Relaxed point defects in RuNbO4 (C2/m)

Each is one defect in a periodic cell, named by the atoms that it adds and removes. Nearby atoms may have rearranged, and its site needn't be the most stable one. Unless it was free, the lattice is the bulk crystal's, which may come from another functional.

One O vacancy (Nb12O47Ru12, net moment 0.9 μB), relaxed in r2SCAN:
71
Lattice="-9.3034 0 -0.0227 4.6226 -9.1819 4.7115 -0.1165 -18.3637 18.8005" pbc="T T T"
O -7.854 -1.56 1.389
Nb -2.56 -3.061 2.203
Nb -6.771 -3.081 2.45
O -6.083 -4.678 3.223
O -1.455 -4.473 3.241
O 0.823 -6.034 3.687
O -3.65 -6.126 3.763
Ru -4.694 -7.574 4.672
Ru -4.667 -4.675 4.695
Ru -0.063 -7.886 4.751
O -5.553 -9.182 5.642
O -0.863 -6.202 5.634
O -5.711 -6.126 5.616
O -3.231 -7.622 6.1
O 1.371 -10.586 6.18
O 1.371 -7.777 6.18
Nb -2.645 -9.182 7.03
Nb -6.795 -9.182 7.19
O -6.127 -10.831 7.931
O -1.441 -10.576 7.886
O -1.441 -7.788 7.886
O 0.804 -12.243 8.446
O -3.667 -12.229 8.453
O -8.314 -9.182 8.466
O -3.854 -9.182 8.466
Ru -4.706 -13.697 9.388
Ru -4.717 -10.82 9.407
Ru -0.057 -10.63 9.396
O -5.746 -12.27 10.318
O -0.905 -12.24 10.378
O 1.395 -13.938 10.835
O -3.281 -13.659 10.853
O -3.282 -10.846 10.86
Nb -2.618 -15.303 11.603
Nb -7.307 -12.236 11.597
Nb 2.475 -15.283 11.873
Nb -2.167 -12.235 11.898
O -1.505 -16.715 12.642
O -1.513 -13.891 12.641
O -6.142 -13.686 12.624
O -3.877 -15.302 13.134
O 0.956 -15.317 13.165
Ru -4.737 -16.916 14.084
Ru -0.094 -16.725 14.118
Ru -0.083 -13.848 14.1
O 3.515 -18.364 15.022
O -1.124 -15.275 15.029
O -0.934 -18.364 15.071
O -5.586 -15.306 15.067
O -3.329 -19.759 15.561
O -3.329 -16.968 15.561
O 1.34 -16.7 15.571
Nb 1.992 -18.364 16.305
Nb -2.158 -18.364 16.55
O -1.568 -20.028 17.339
O -6.205 -19.755 17.369
O -3.916 -21.512 17.776
O 0.698 -18.364 17.798
O 0.914 -21.419 17.875
O -3.751 -18.364 17.893
Ru -0.102 -22.871 18.806
Ru -0.13 -19.972 18.784
Ru -4.802 -19.66 18.84
O -1.147 -21.419 19.728
O -5.602 -21.343 19.723
O 1.337 -22.789 20.235
O -3.339 -23.069 20.253
Nb 1.938 -24.492 21.02
Nb -2.226 -24.493 21.299
O -1.583 -26.154 22.08
O 3.055 -25.882 22.051
